Relaxed structures from a DFT study of a free-standing (210) film of 4 cation layers cut from brookite (Pbca) TiO2; indexed on a 9.2 × 5.4 × 5.1 Å cell, bare

They can include metastable forms, forms that only their symmetry keeps from distorting, and reference structures, such as a clean host or a free molecule. Many lattices were held, and may come from another functional. Learned potentials proposed many of the starting structures, and made any amorphous part.

A film (64 O and 32 Ti atoms), relaxed in r2SCAN+rVV10:
96
Lattice="5.1229 0 0 0 14.229 0 0 0 26.8" pbc="T T F"
O 2.838 0.764 6.987
O 1.735 4.246 7.039
O 4.849 7.879 6.987
O 0.829 11.36 7.039
O 4.208 3.341 7.573
O 3.479 10.455 7.573
O 2.408 6.816 7.74
O 0.156 13.93 7.74
Ti 4.293 1.434 7.824
Ti 3.394 8.549 7.824
Ti 3.149 4.989 7.872
Ti 4.539 12.104 7.872
O 4.95 5.618 8.405
O 2.737 12.732 8.405
Ti 1.868 0.216 8.473
O 0.959 1.97 8.546
Ti 0.716 3.827 8.511
Ti 0.697 7.331 8.473
O 1.605 9.084 8.546
Ti 1.848 10.942 8.511
O 3.487 1.163 9.373
O 2.38 4.497 9.421
O 4.2 8.278 9.373
O 0.185 11.612 9.421
O 4.938 3.74 10.422
O 2.749 10.855 10.422
O 0.96 7.112 10.473
O 1.605 14.227 10.473
Ti 3.34 4.382 11.212
O 3.534 6.25 11.196
Ti 4.348 11.496 11.212
O 4.154 13.364 11.196
Ti 3.214 0.849 11.276
Ti 4.474 7.964 11.276
O 2.379 2.602 11.401
O 0.186 9.717 11.401
O 4.914 1.44 11.915
O 2.773 8.555 11.915
Ti 0.698 3.147 12.065
O 1.622 4.896 12.109
Ti 1.839 6.744 12.094
Ti 1.867 10.261 12.065
O 0.943 12.01 12.109
Ti 0.726 13.858 12.094
O 4.192 4.059 12.833
O 3.497 11.173 12.833
O 2.347 0.284 12.886
O 0.218 7.399 12.886
O 2.779 6.677 13.914
O 4.909 13.791 13.914
O 0.935 2.902 13.966
O 1.63 10.017 13.966
Ti 3.288 0.217 14.706
O 3.504 2.065 14.69
Ti 4.429 3.814 14.735
Ti 4.401 7.331 14.706
O 4.184 9.18 14.691
Ti 3.259 10.928 14.735
O 0.212 5.521 14.885
O 2.353 12.635 14.885
O 2.747 4.359 15.399
O 4.941 11.473 15.399
Ti 1.913 6.111 15.524
Ti 0.652 13.225 15.524
O 1.593 0.711 15.604
Ti 1.787 2.578 15.587
O 0.973 7.826 15.604
Ti 0.778 9.693 15.588
O 3.521 6.963 16.327
O 4.167 14.078 16.327
O 0.188 3.221 16.377
O 2.377 10.335 16.377
O 2.746 2.464 17.378
O 1.639 5.797 17.427
O 4.941 9.578 17.379
O 0.926 12.912 17.427
Ti 4.41 3.133 18.289
O 4.167 4.991 18.254
Ti 3.258 6.744 18.328
Ti 3.278 10.248 18.289
O 3.521 12.106 18.254
Ti 4.429 13.859 18.327
O 0.176 1.343 18.394
O 2.389 8.458 18.395
Ti 1.977 1.971 18.927
Ti 0.588 9.086 18.928
Ti 0.833 5.526 18.976
Ti 1.732 12.641 18.976
O 2.718 0.145 19.059
O 4.97 7.259 19.06
O 0.918 3.62 19.227
O 1.647 10.734 19.227
O 3.391 2.715 19.76
O 2.288 6.196 19.813
O 4.297 9.83 19.761
O 0.277 13.311 19.813
